Relaxed structures from a DFT study of an adlayer of atomic H on Si-terminated ZrSi2(021) (axes c < a < b)

They can include metastable forms and reference structures, such as a clean host or a free molecule. Learned potentials proposed many of the starting structures, and made any amorphous part.

A slab (H10Si36Zr18), relaxed in rev-vdW-DF2 with the first 30 atoms held:
64
Lattice="9.9472 0 0 -3.7619 9.2084 0 0 0 25" pbc="T T F"
Si 2.498 0.55 6
Si 4.559 3.619 6
Si 6.621 6.689 6
Si 7.399 1.712 6.352
Si -0.487 4.781 6.352
Si 1.575 7.851 6.352
Zr 9.669 0.187 7.045
Zr 1.783 3.256 7.045
Zr 3.845 6.326 7.045
Zr 4.782 1.242 7.301
Zr 6.844 4.311 7.301
Zr -1.041 7.381 7.301
Si -0.833 2.787 7.994
Si 1.229 5.856 7.994
Si 3.291 8.926 7.994
Si 2.007 0.879 8.345
Si 4.068 3.949 8.345
Si 6.13 7.018 8.345
Si 5.917 2.707 9.291
Si -1.969 5.777 9.291
Si 0.093 8.846 9.291
Si 8.756 0.8 9.642
Si 0.871 3.869 9.642
Si 2.932 6.939 9.642
Zr 3.141 2.345 10.335
Zr 5.202 5.414 10.335
Zr -2.683 8.484 10.335
Zr 6.14 0.33 10.591
Zr 8.202 3.4 10.591
Zr 0.316 6.469 10.591
Si 2.55 4.949 11.24
Si 4.63 8.033 11.226
Si 0.508 1.894 11.264
Si 5.421 3.009 11.648
Si -2.437 6.098 11.644
Si -0.377 9.156 11.663
Si 7.243 1.806 12.631
Si -0.652 4.913 12.64
Si 1.434 7.928 12.59
Si 2.268 2.951 12.916
Si 4.282 6.008 12.914
Si -3.581 9.081 12.916
Zr 6.623 4.462 13.597
Zr 4.573 1.371 13.729
Zr -1.264 7.505 13.732
Zr 1.691 5.541 13.812
Zr 3.755 8.603 13.762
Zr -0.337 2.542 13.876
Si 3.987 4.042 14.345
Si 5.988 7.079 14.322
Si 1.942 0.898 14.466
Si 1.257 8.056 14.946
Si 7.156 1.832 15.008
H 0.264 4.185 15.056
H 3.246 1.49 15.298
H -1.843 8.695 15.328
H 0.918 1.61 15.439
H 3.064 4.679 15.441
Si -1.417 4.671 15.479
H -0.984 6.188 15.475
H 5.114 7.66 15.471
H 5.729 1.984 15.613
H 6.865 4.747 15.572
H -1.257 4.38 16.943

A slab (H10Si36Zr18), relaxed in rev-vdW-DF2 with the first 30 atoms held:
64
Lattice="9.9472 0 0 -3.7619 9.2084 0 0 0 25" pbc="T T F"
Si 2.498 0.55 6
Si 4.559 3.619 6
Si 6.621 6.689 6
Si 7.399 1.712 6.352
Si -0.487 4.781 6.352
Si 1.575 7.851 6.352
Zr 9.669 0.187 7.045
Zr 1.783 3.256 7.045
Zr 3.845 6.326 7.045
Zr 4.782 1.242 7.301
Zr 6.844 4.311 7.301
Zr -1.041 7.381 7.301
Si -0.833 2.787 7.994
Si 1.229 5.856 7.994
Si 3.291 8.926 7.994
Si 2.007 0.879 8.345
Si 4.068 3.949 8.345
Si 6.13 7.018 8.345
Si 5.917 2.707 9.291
Si -1.969 5.777 9.291
Si 0.093 8.846 9.291
Si 8.756 0.8 9.642
Si 0.871 3.869 9.642
Si 2.932 6.939 9.642
Zr 3.141 2.345 10.335
Zr 5.202 5.414 10.335
Zr -2.683 8.484 10.335
Zr 6.14 0.33 10.591
Zr 8.202 3.4 10.591
Zr 0.316 6.469 10.591
Si 4.631 8.03 11.237
Si 0.501 1.885 11.257
Si 2.545 4.952 11.252
Si 5.43 3.026 11.646
Si -2.444 6.096 11.653
Si -0.375 9.161 11.657
Si -0.622 4.876 12.573
Si 1.444 7.938 12.602
Si 7.223 1.824 12.651
Si 2.232 2.97 12.912
Si 4.28 6.032 12.906
Si -3.592 9.099 12.899
Zr 4.54 1.401 13.699
Zr 6.611 4.513 13.659
Zr -1.269 7.529 13.7
Zr 1.652 5.57 13.831
Zr 3.76 8.608 13.791
Zr -0.373 2.514 13.859
Si 3.944 4.051 14.321
Si 6.002 7.038 14.398
Si 1.93 0.908 14.457
Si 7.167 1.843 15.038
Si 1.261 8.166 14.962
H -0.315 6.281 15.13
H 0.167 4.097 15.191
H 3.225 1.501 15.295
Si -1.24 4.95 15.348
H 5.927 5.501 15.273
H -1.862 8.689 15.314
H 0.883 1.614 15.418
H 3.038 4.701 15.431
H 5.127 7.722 15.492
H 5.789 2.136 15.66
H -1.196 4.988 16.857

A slab (H10Si36Zr18), relaxed in rev-vdW-DF2 with the first 30 atoms held:
64
Lattice="9.9472 0 0 -3.7619 9.2084 0 0 0 25" pbc="T T F"
Si 2.498 0.55 6
Si 4.559 3.619 6
Si 6.621 6.689 6
Si 7.399 1.712 6.352
Si -0.487 4.781 6.352
Si 1.575 7.851 6.352
Zr 9.669 0.187 7.045
Zr 1.783 3.256 7.045
Zr 3.845 6.326 7.045
Zr 4.782 1.242 7.301
Zr 6.844 4.311 7.301
Zr -1.041 7.381 7.301
Si -0.833 2.787 7.994
Si 1.229 5.856 7.994
Si 3.291 8.926 7.994
Si 2.007 0.879 8.345
Si 4.068 3.949 8.345
Si 6.13 7.018 8.345
Si 5.917 2.707 9.291
Si -1.969 5.777 9.291
Si 0.093 8.846 9.291
Si 8.756 0.8 9.642
Si 0.871 3.869 9.642
Si 2.932 6.939 9.642
Zr 3.141 2.345 10.335
Zr 5.202 5.414 10.335
Zr -2.683 8.484 10.335
Zr 6.14 0.33 10.591
Zr 8.202 3.4 10.591
Zr 0.316 6.469 10.591
Si 0.514 1.897 11.248
Si 2.55 4.96 11.241
Si 4.627 8.031 11.231
Si 5.428 3.018 11.646
Si -2.441 6.079 11.641
Si -0.392 9.183 11.658
Si 7.259 1.797 12.596
Si 1.426 7.943 12.589
Si -0.692 4.953 12.761
Si 2.255 2.969 12.924
Si 4.29 6.016 12.921
Si -3.607 9.084 12.901
Zr -1.302 7.572 13.618
Zr 4.569 1.386 13.705
Zr 6.617 4.417 13.663
Zr 1.713 5.573 13.797
Zr 3.734 8.606 13.798
Zr -0.368 2.49 13.856
Si 3.974 4.046 14.344
Si 6.017 7.066 14.331
Si 1.945 0.923 14.457
Si 7.067 1.879 14.96
H 2.464 7.259 15.041
Si 1.026 8.13 14.984
H 3.236 1.49 15.316
H 0.08 3.84 15.295
H -1.863 8.7 15.267
H 0.878 1.581 15.413
H 3.033 4.654 15.441
H 5.115 7.712 15.437
H 6.855 4.685 15.643
Si -1.502 4.28 15.788
H -0.99 5.683 16.028
H 8.343 3.623 17.131

A slab (H12Si36Zr18), relaxed in rev-vdW-DF2 with the first 30 atoms held:
66
Lattice="9.9472 0 0 -3.7619 9.2084 0 0 0 25" pbc="T T F"
Si 2.498 0.55 6
Si 4.559 3.619 6
Si 6.621 6.689 6
Si 7.399 1.712 6.352
Si -0.487 4.781 6.352
Si 1.575 7.851 6.352
Zr 9.669 0.187 7.045
Zr 1.783 3.256 7.045
Zr 3.845 6.326 7.045
Zr 4.782 1.242 7.301
Zr 6.844 4.311 7.301
Zr -1.041 7.381 7.301
Si -0.833 2.787 7.994
Si 1.229 5.856 7.994
Si 3.291 8.926 7.994
Si 2.007 0.879 8.345
Si 4.068 3.949 8.345
Si 6.13 7.018 8.345
Si 5.917 2.707 9.291
Si -1.969 5.777 9.291
Si 0.093 8.846 9.291
Si 8.756 0.8 9.642
Si 0.871 3.869 9.642
Si 2.932 6.939 9.642
Zr 3.141 2.345 10.335
Zr 5.202 5.414 10.335
Zr -2.683 8.484 10.335
Zr 6.14 0.33 10.591
Zr 8.202 3.4 10.591
Zr 0.316 6.469 10.591
Si 4.621 8.036 11.242
Si 0.505 1.895 11.251
Si 2.554 4.95 11.268
Si 5.446 3.004 11.639
Si -2.437 6.09 11.646
Si -0.383 9.152 11.66
Si 7.31 1.79 12.54
Si 1.448 7.955 12.617
Si -0.65 4.905 12.663
Si 2.228 2.989 12.902
Si 4.268 6.038 12.895
Si -3.582 9.087 12.909
Zr 6.556 4.449 13.649
Zr 4.556 1.426 13.671
Zr -1.283 7.483 13.741
Zr 3.749 8.666 13.803
Zr -0.401 2.483 13.861
Zr 1.704 5.569 13.852
Si 5.984 7.094 14.316
Si 1.888 0.874 14.361
Si 4 3.999 14.451
Si 1.075 8.239 15.021
H 8.25 1.17 15.057
Si 6.862 2.08 15.105
H 2.446 7.334 15.1
H 3.959 2.559 15.301
H -0.047 4.035 15.319
H 5.353 4.549 15.306
H -1.912 8.697 15.303
H 0.944 1.617 15.399
H 2.98 4.711 15.439
H -0.767 6.214 15.448
Si -1.479 4.809 15.507
H 5.098 7.689 15.46
H 6.821 2.122 16.616
H -1.568 4.665 17.007

A slab (H12Si36Zr18), relaxed in rev-vdW-DF2 with the first 30 atoms held:
66
Lattice="9.9472 0 0 -3.7619 9.2084 0 0 0 25" pbc="T T F"
Si 2.498 0.55 6
Si 4.559 3.619 6
Si 6.621 6.689 6
Si 7.399 1.712 6.352
Si -0.487 4.781 6.352
Si 1.575 7.851 6.352
Zr 9.669 0.187 7.045
Zr 1.783 3.256 7.045
Zr 3.845 6.326 7.045
Zr 4.782 1.242 7.301
Zr 6.844 4.311 7.301
Zr -1.041 7.381 7.301
Si -0.833 2.787 7.994
Si 1.229 5.856 7.994
Si 3.291 8.926 7.994
Si 2.007 0.879 8.345
Si 4.068 3.949 8.345
Si 6.13 7.018 8.345
Si 5.917 2.707 9.291
Si -1.969 5.777 9.291
Si 0.093 8.846 9.291
Si 8.756 0.8 9.642
Si 0.871 3.869 9.642
Si 2.932 6.939 9.642
Zr 3.141 2.345 10.335
Zr 5.202 5.414 10.335
Zr -2.683 8.484 10.335
Zr 6.14 0.33 10.591
Zr 8.202 3.4 10.591
Zr 0.316 6.469 10.591
Si 2.548 4.957 11.248
Si 0.496 1.88 11.269
Si 4.626 8.036 11.263
Si 5.456 3.023 11.656
Si -2.435 6.077 11.653
Si -0.363 9.156 11.653
Si 7.264 1.808 12.606
Si -0.603 4.861 12.581
Si 1.49 7.916 12.559
Si 2.217 2.957 12.92
Si 4.298 6.043 12.93
Si -3.6 9.123 12.907
Zr -1.272 7.552 13.647
Zr 4.551 1.384 13.675
Zr 6.645 4.468 13.712
Zr 1.654 5.571 13.846
Zr -0.401 2.499 13.878
Zr 3.721 8.643 13.866
Si 3.942 4.03 14.287
Si 6.02 7.025 14.384
Si 1.962 0.906 14.465
H 8.218 1.186 15.097
H 0.322 4.239 15.094
H 2.397 7.324 15.095
Si 1.016 8.226 15.139
Si 6.835 2.096 15.226
Si -1.029 5.193 15.185
H 3.299 1.46 15.323
H 6.005 5.592 15.317
H -1.81 8.655 15.313
H 0.928 1.601 15.444
H 3.081 4.603 15.463
H 5.125 7.761 15.452
H 0.918 8.238 16.647
H 6.829 2.022 16.737
H -1.031 5.226 16.698

A slab (H12Si36Zr18), relaxed in rev-vdW-DF2 with the first 30 atoms held:
66
Lattice="9.9472 0 0 -3.7619 9.2084 0 0 0 25" pbc="T T F"
Si 2.498 0.55 6
Si 4.559 3.619 6
Si 6.621 6.689 6
Si 7.399 1.712 6.352
Si -0.487 4.781 6.352
Si 1.575 7.851 6.352
Zr 9.669 0.187 7.045
Zr 1.783 3.256 7.045
Zr 3.845 6.326 7.045
Zr 4.782 1.242 7.301
Zr 6.844 4.311 7.301
Zr -1.041 7.381 7.301
Si -0.833 2.787 7.994
Si 1.229 5.856 7.994
Si 3.291 8.926 7.994
Si 2.007 0.879 8.345
Si 4.068 3.949 8.345
Si 6.13 7.018 8.345
Si 5.917 2.707 9.291
Si -1.969 5.777 9.291
Si 0.093 8.846 9.291
Si 8.756 0.8 9.642
Si 0.871 3.869 9.642
Si 2.932 6.939 9.642
Zr 3.141 2.345 10.335
Zr 5.202 5.414 10.335
Zr -2.683 8.484 10.335
Zr 6.14 0.33 10.591
Zr 8.202 3.4 10.591
Zr 0.316 6.469 10.591
Si 2.553 4.958 11.239
Si 4.622 8.022 11.249
Si 0.501 1.894 11.263
Si -2.431 6.081 11.646
Si -0.357 9.175 11.64
Si 5.444 3.037 11.667
Si 1.468 7.909 12.546
Si 7.25 1.81 12.625
Si -0.643 4.889 12.649
Si 2.235 2.966 12.927
Si 4.315 6.034 12.909
Si -3.612 9.149 12.875
Zr -1.3 7.602 13.633
Zr 4.54 1.366 13.708
Zr -0.378 2.466 13.844
Zr 6.684 4.53 13.757
Zr 1.677 5.576 13.842
Zr 3.707 8.606 13.828
Si 3.975 4.037 14.301
Si 6.011 7.085 14.383
Si 1.938 0.937 14.452
Si 6.885 2.048 15.033
H 8.242 1.111 15.096
H 2.422 7.302 15.055
Si 1.022 8.198 15.123
H 3.254 1.486 15.326
H 0.367 4.659 15.301
H 5.923 5.657 15.291
H -1.849 8.673 15.287
H 0.893 1.609 15.439
H 3.063 4.661 15.422
H 5.082 7.803 15.434
H 8.027 4.538 15.465
Si -0.869 5.717 15.494
H 0.944 8.122 16.633
H -0.757 5.872 16.992

A slab (H12Si36Zr18), relaxed in rev-vdW-DF2 with the first 30 atoms held:
66
Lattice="9.9472 0 0 -3.7619 9.2084 0 0 0 25" pbc="T T F"
Si 2.498 0.55 6
Si 4.559 3.619 6
Si 6.621 6.689 6
Si 7.399 1.712 6.352
Si -0.487 4.781 6.352
Si 1.575 7.851 6.352
Zr 9.669 0.187 7.045
Zr 1.783 3.256 7.045
Zr 3.845 6.326 7.045
Zr 4.782 1.242 7.301
Zr 6.844 4.311 7.301
Zr -1.041 7.381 7.301
Si -0.833 2.787 7.994
Si 1.229 5.856 7.994
Si 3.291 8.926 7.994
Si 2.007 0.879 8.345
Si 4.068 3.949 8.345
Si 6.13 7.018 8.345
Si 5.917 2.707 9.291
Si -1.969 5.777 9.291
Si 0.093 8.846 9.291
Si 8.756 0.8 9.642
Si 0.871 3.869 9.642
Si 2.932 6.939 9.642
Zr 3.141 2.345 10.335
Zr 5.202 5.414 10.335
Zr -2.683 8.484 10.335
Zr 6.14 0.33 10.591
Zr 8.202 3.4 10.591
Zr 0.316 6.469 10.591
Si 4.61 8.02 11.246
Si 0.497 1.903 11.253
Si 2.571 4.954 11.27
Si -2.426 6.075 11.644
Si -0.357 9.178 11.634
Si 5.471 3.017 11.666
Si 7.308 1.767 12.544
Si 1.452 7.921 12.575
Si -0.642 4.881 12.66
Si 2.231 2.943 12.942
Si 4.318 6.03 12.938
Si -3.596 9.106 12.918
Zr -1.242 7.554 13.587
Zr 4.567 1.405 13.672
Zr 6.651 4.466 13.741
Zr -0.42 2.455 13.826
Zr 3.71 8.63 13.835
Zr 1.683 5.578 13.882
Si 1.872 0.918 14.337
Si 6.059 7.151 14.349
Si 4.026 3.978 14.457
H 8.24 1.103 15.056
Si 6.871 2.044 15.116
H 2.371 7.294 15.075
Si 0.992 8.233 15.161
H 4.016 2.539 15.324
H 5.339 4.54 15.325
H 7.966 4.487 15.426
H 0.35 4.699 15.352
H 2.988 4.685 15.428
H 0.961 1.543 15.454
Si -0.944 5.697 15.49
H 5.144 7.725 15.48
H 6.823 2.072 16.629
H 0.971 8.179 16.673
H -0.903 5.809 16.995

A slab (H14Si36Zr18), relaxed in rev-vdW-DF2 with the first 30 atoms held:
68
Lattice="9.9472 0 0 -3.7619 9.2084 0 0 0 25" pbc="T T F"
Si 2.498 0.55 6
Si 4.559 3.619 6
Si 6.621 6.689 6
Si 7.399 1.712 6.352
Si -0.487 4.781 6.352
Si 1.575 7.851 6.352
Zr 9.669 0.187 7.045
Zr 1.783 3.256 7.045
Zr 3.845 6.326 7.045
Zr 4.782 1.242 7.301
Zr 6.844 4.311 7.301
Zr -1.041 7.381 7.301
Si -0.833 2.787 7.994
Si 1.229 5.856 7.994
Si 3.291 8.926 7.994
Si 2.007 0.879 8.345
Si 4.068 3.949 8.345
Si 6.13 7.018 8.345
Si 5.917 2.707 9.291
Si -1.969 5.777 9.291
Si 0.093 8.846 9.291
Si 8.756 0.8 9.642
Si 0.871 3.869 9.642
Si 2.932 6.939 9.642
Zr 3.141 2.345 10.335
Zr 5.202 5.414 10.335
Zr -2.683 8.484 10.335
Zr 6.14 0.33 10.591
Zr 8.202 3.4 10.591
Zr 0.316 6.469 10.591
Si 0.498 1.895 11.26
Si 2.56 4.952 11.264
Si 4.611 8.027 11.25
Si -2.427 6.075 11.634
Si -0.362 9.158 11.63
Si 5.48 3.006 11.664
Si 7.345 1.746 12.521
Si -0.643 4.884 12.645
Si 1.433 7.958 12.616
Si 2.237 2.976 12.913
Si 4.303 6.014 12.923
Si -3.61 9.11 12.899
Zr 4.531 1.374 13.708
Zr 6.645 4.474 13.735
Zr -1.289 7.576 13.67
Zr -0.393 2.461 13.827
Zr 3.738 8.633 13.804
Zr 1.675 5.567 13.88
Si 5.994 7.112 14.318
Si 1.867 0.91 14.373
Si 4.025 3.983 14.455
H 8.294 1.129 15.021
Si 6.904 2.039 15.062
H 2.223 7.299 15.172
H 4.002 2.546 15.313
H 0.299 4.542 15.258
H 5.351 4.516 15.335
H -1.881 8.619 15.298
H 5.038 0.339 15.408
H 7.88 4.396 15.421
H 2.991 4.681 15.438
Si -0.984 5.563 15.439
Si 0.752 8.042 15.374
H 0.98 1.595 15.473
H 5.152 7.678 15.502
H 6.834 2.019 16.574
H -0.899 5.636 16.945
H 0.745 7.922 16.881

A slab (H14Si36Zr18), relaxed in rev-vdW-DF2 with the first 30 atoms held:
68
Lattice="9.9472 0 0 -3.7619 9.2084 0 0 0 25" pbc="T T F"
Si 2.498 0.55 6
Si 4.559 3.619 6
Si 6.621 6.689 6
Si 7.399 1.712 6.352
Si -0.487 4.781 6.352
Si 1.575 7.851 6.352
Zr 9.669 0.187 7.045
Zr 1.783 3.256 7.045
Zr 3.845 6.326 7.045
Zr 4.782 1.242 7.301
Zr 6.844 4.311 7.301
Zr -1.041 7.381 7.301
Si -0.833 2.787 7.994
Si 1.229 5.856 7.994
Si 3.291 8.926 7.994
Si 2.007 0.879 8.345
Si 4.068 3.949 8.345
Si 6.13 7.018 8.345
Si 5.917 2.707 9.291
Si -1.969 5.777 9.291
Si 0.093 8.846 9.291
Si 8.756 0.8 9.642
Si 0.871 3.869 9.642
Si 2.932 6.939 9.642
Zr 3.141 2.345 10.335
Zr 5.202 5.414 10.335
Zr -2.683 8.484 10.335
Zr 6.14 0.33 10.591
Zr 8.202 3.4 10.591
Zr 0.316 6.469 10.591
Si 0.503 1.906 11.247
Si 4.614 8.025 11.248
Si 2.572 4.963 11.259
Si -2.438 6.066 11.645
Si -0.361 9.151 11.638
Si 5.466 2.992 11.668
Si 7.33 1.765 12.536
Si -0.602 4.863 12.601
Si 1.428 7.973 12.641
Si 2.245 2.936 12.918
Si 4.322 6.031 12.915
Si -3.595 9.093 12.917
Zr -1.251 7.515 13.649
Zr 4.561 1.341 13.739
Zr 6.649 4.451 13.734
Zr -0.385 2.5 13.814
Zr 3.762 8.634 13.811
Zr 1.737 5.586 13.861
Si 1.877 0.931 14.321
Si 6.048 7.121 14.336
Si 4.003 3.955 14.448
H 8.316 1.111 15.024
H 2.352 7.272 15.048
Si 6.923 2.007 15.1
H 0.263 4.17 15.083
Si -1.041 5.203 15.228
H 4.019 2.534 15.33
H 5.309 4.529 15.272
H 2.996 4.659 15.449
H 4.841 0.085 15.492
H 1.014 1.509 15.483
H 7.39 4.616 15.545
H 5.157 7.7 15.48
Si 0.686 7.764 15.47
H -1.002 7.866 15.592
H 6.914 2.08 16.612
H -0.849 5.357 16.715
H 0.824 7.47 16.937

A slab (H14Si36Zr18), relaxed in rev-vdW-DF2 with the first 30 atoms held:
68
Lattice="9.9472 0 0 -3.7619 9.2084 0 0 0 25" pbc="T T F"
Si 2.498 0.55 6
Si 4.559 3.619 6
Si 6.621 6.689 6
Si 7.399 1.712 6.352
Si -0.487 4.781 6.352
Si 1.575 7.851 6.352
Zr 9.669 0.187 7.045
Zr 1.783 3.256 7.045
Zr 3.845 6.326 7.045
Zr 4.782 1.242 7.301
Zr 6.844 4.311 7.301
Zr -1.041 7.381 7.301
Si -0.833 2.787 7.994
Si 1.229 5.856 7.994
Si 3.291 8.926 7.994
Si 2.007 0.879 8.345
Si 4.068 3.949 8.345
Si 6.13 7.018 8.345
Si 5.917 2.707 9.291
Si -1.969 5.777 9.291
Si 0.093 8.846 9.291
Si 8.756 0.8 9.642
Si 0.871 3.869 9.642
Si 2.932 6.939 9.642
Zr 3.141 2.345 10.335
Zr 5.202 5.414 10.335
Zr -2.683 8.484 10.335
Zr 6.14 0.33 10.591
Zr 8.202 3.4 10.591
Zr 0.316 6.469 10.591
Si 0.505 1.9 11.267
Si 2.559 4.959 11.251
Si 4.616 8.041 11.253
Si -2.427 6.082 11.638
Si -0.345 9.161 11.635
Si 5.472 3.015 11.662
Si 7.304 1.76 12.555
Si 1.471 7.9 12.554
Si -0.664 4.884 12.659
Si 2.218 2.939 12.913
Si 4.293 6.017 12.92
Si -3.622 9.121 12.904
Zr 4.537 1.359 13.691
Zr -1.276 7.61 13.669
Zr 6.641 4.482 13.767
Zr 3.708 8.633 13.837
Zr -0.396 2.463 13.855
Zr 1.668 5.563 13.866
Si 5.993 7.135 14.312
Si 4.024 4.05 14.371
Si 1.937 0.947 14.467
H 5.6 0.206 15.095
H 8.263 1.158 15.054
Si 6.9 2.116 15.138
H 2.272 7.187 15.125
H 3.275 1.518 15.331
H 0.276 4.538 15.258
H 5.323 4.621 15.322
Si 0.868 8.057 15.273
H -1.829 8.683 15.318
H 3.001 4.627 15.432
H 0.897 1.616 15.459
H 7.851 4.508 15.481
Si -0.96 5.616 15.46
H 5.125 7.702 15.483
H 6.811 1.966 16.641
H 0.922 8.086 16.783
H -0.835 5.711 16.963

A slab (H14Si36Zr18), relaxed in rev-vdW-DF2 with the first 30 atoms held:
68
Lattice="9.9472 0 0 -3.7619 9.2084 0 0 0 25" pbc="T T F"
Si 2.498 0.55 6
Si 4.559 3.619 6
Si 6.621 6.689 6
Si 7.399 1.712 6.352
Si -0.487 4.781 6.352
Si 1.575 7.851 6.352
Zr 9.669 0.187 7.045
Zr 1.783 3.256 7.045
Zr 3.845 6.326 7.045
Zr 4.782 1.242 7.301
Zr 6.844 4.311 7.301
Zr -1.041 7.381 7.301
Si -0.833 2.787 7.994
Si 1.229 5.856 7.994
Si 3.291 8.926 7.994
Si 2.007 0.879 8.345
Si 4.068 3.949 8.345
Si 6.13 7.018 8.345
Si 5.917 2.707 9.291
Si -1.969 5.777 9.291
Si 0.093 8.846 9.291
Si 8.756 0.8 9.642
Si 0.871 3.869 9.642
Si 2.932 6.939 9.642
Zr 3.141 2.345 10.335
Zr 5.202 5.414 10.335
Zr -2.683 8.484 10.335
Zr 6.14 0.33 10.591
Zr 8.202 3.4 10.591
Zr 0.316 6.469 10.591
Si 0.501 1.903 11.236
Si 4.614 8.011 11.217
Si 2.563 4.955 11.264
Si -2.463 6.068 11.648
Si 5.447 2.993 11.664
Si -0.351 9.153 11.652
Si 7.311 1.807 12.541
Si -0.648 4.905 12.652
Si 1.418 7.975 12.71
Si 2.233 2.906 12.915
Si 4.273 6.064 12.912
Si -3.545 9.104 12.901
Zr -1.298 7.485 13.564
Zr 6.568 4.45 13.736
Zr 4.563 1.339 13.78
Zr -0.377 2.529 13.841
Zr 3.802 8.688 13.794
Zr 1.719 5.555 13.889
Si 6.059 7.149 14.325
Si 1.872 0.861 14.377
Si 3.947 3.94 14.441
H 0.363 4.172 15.041
H 8.314 1.136 15.05
Si 6.912 2.026 15.143
H 5.214 4.56 15.253
H 0.939 1.544 15.443
H 3.957 2.544 15.353
H 2.942 4.682 15.432
H 5.076 7.775 15.39
Si -1.297 4.667 15.498
H -0.914 6.177 15.465
H 1.104 6.836 15.521
H 0.628 9.132 15.476
H 7.043 4.857 15.632
Si 1.89 8.208 15.621
H 6.928 2.118 16.656
H -1.131 4.336 16.954
H 2.04 8.285 17.122

A slab (H16Si36Zr18), relaxed in rev-vdW-DF2 with the first 30 atoms held:
70
Lattice="9.9472 0 0 -3.7619 9.2084 0 0 0 25" pbc="T T F"
Si 2.498 0.55 6
Si 4.559 3.619 6
Si 6.621 6.689 6
Si 7.399 1.712 6.352
Si -0.487 4.781 6.352
Si 1.575 7.851 6.352
Zr 9.669 0.187 7.045
Zr 1.783 3.256 7.045
Zr 3.845 6.326 7.045
Zr 4.782 1.242 7.301
Zr 6.844 4.311 7.301
Zr -1.041 7.381 7.301
Si -0.833 2.787 7.994
Si 1.229 5.856 7.994
Si 3.291 8.926 7.994
Si 2.007 0.879 8.345
Si 4.068 3.949 8.345
Si 6.13 7.018 8.345
Si 5.917 2.707 9.291
Si -1.969 5.777 9.291
Si 0.093 8.846 9.291
Si 8.756 0.8 9.642
Si 0.871 3.869 9.642
Si 2.932 6.939 9.642
Zr 3.141 2.345 10.335
Zr 5.202 5.414 10.335
Zr -2.683 8.484 10.335
Zr 6.14 0.33 10.591
Zr 8.202 3.4 10.591
Zr 0.316 6.469 10.591
Si 0.495 1.901 11.24
Si 2.565 4.944 11.226
Si 4.607 8.016 11.232
Si 5.465 3.007 11.641
Si -2.46 6.082 11.649
Si -0.367 9.132 11.66
Si 7.32 1.791 12.541
Si -0.672 4.912 12.631
Si 1.457 7.943 12.697
Si 2.219 2.942 12.848
Si 4.236 6.058 12.896
Si -3.579 9.109 12.9
Zr 4.525 1.385 13.694
Zr 6.555 4.467 13.735
Zr -1.311 7.499 13.69
Zr -0.378 2.535 13.85
Zr 1.67 5.471 13.83
Zr 3.753 8.711 13.858
Si 5.984 7.111 14.276
Si 1.88 0.867 14.374
Si 3.941 3.96 14.417
H 0.386 4.162 15.011
H 8.265 1.175 15.064
Si 6.863 2.073 15.113
H 3.903 2.552 15.266
H 5.185 4.551 15.27
Si 1.14 8.064 15.311
H -1.874 8.641 15.291
H 4.659 0.521 15.424
H 2.893 4.659 15.38
H -0.867 6.209 15.398
H 5.115 7.756 15.412
H 0.997 1.597 15.453
Si -1.3 4.687 15.466
H 1.621 6.472 15.508
H 7.046 4.907 15.629
H 2.697 8.352 15.564
H 6.827 2.101 16.626
H 0.698 8.013 16.751
H -1.101 4.44 16.933

A slab (H16Si36Zr18), relaxed in rev-vdW-DF2 with the first 30 atoms held:
70
Lattice="9.9472 0 0 -3.7619 9.2084 0 0 0 25" pbc="T T F"
Si 2.498 0.55 6
Si 4.559 3.619 6
Si 6.621 6.689 6
Si 7.399 1.712 6.352
Si -0.487 4.781 6.352
Si 1.575 7.851 6.352
Zr 9.669 0.187 7.045
Zr 1.783 3.256 7.045
Zr 3.845 6.326 7.045
Zr 4.782 1.242 7.301
Zr 6.844 4.311 7.301
Zr -1.041 7.381 7.301
Si -0.833 2.787 7.994
Si 1.229 5.856 7.994
Si 3.291 8.926 7.994
Si 2.007 0.879 8.345
Si 4.068 3.949 8.345
Si 6.13 7.018 8.345
Si 5.917 2.707 9.291
Si -1.969 5.777 9.291
Si 0.093 8.846 9.291
Si 8.756 0.8 9.642
Si 0.871 3.869 9.642
Si 2.932 6.939 9.642
Zr 3.141 2.345 10.335
Zr 5.202 5.414 10.335
Zr -2.683 8.484 10.335
Zr 6.14 0.33 10.591
Zr 8.202 3.4 10.591
Zr 0.316 6.469 10.591
Si 0.503 1.905 11.242
Si 4.61 8.014 11.23
Si 2.559 4.96 11.255
Si -0.374 9.167 11.639
Si 5.474 3.017 11.659
Si -2.447 6.079 11.67
Si 7.31 1.772 12.55
Si 1.436 7.957 12.613
Si -0.684 4.942 12.743
Si 2.211 2.987 12.857
Si 4.305 6.017 12.883
Si -3.58 9.085 12.901
Zr -1.264 7.594 13.62
Zr 4.524 1.382 13.716
Zr 6.613 4.411 13.81
Zr 1.73 5.523 13.846
Zr 3.737 8.586 13.82
Zr -0.388 2.493 13.868
Si 1.877 0.898 14.348
Si 6.063 7.077 14.311
Si 3.97 3.982 14.429
H 8.27 1.071 15.049
H 0.429 3.994 15.035
H 2.619 7.186 14.955
Si 6.866 1.951 15.142
H 0.359 7.279 15.212
H -1.889 8.672 15.244
H 3.896 2.567 15.264
H 5.216 4.547 15.312
H 0.973 1.593 15.433
H 2.925 4.668 15.415
H 5.128 7.707 15.413
Si 1.427 8.457 15.371
H 4.26 0.566 15.527
Si -1.27 4.342 15.755
H 7.113 4.72 15.767
H -0.722 5.716 16.021
H 6.813 1.909 16.655
H 1.674 8.378 16.852
H -1.224 3.632 17.08
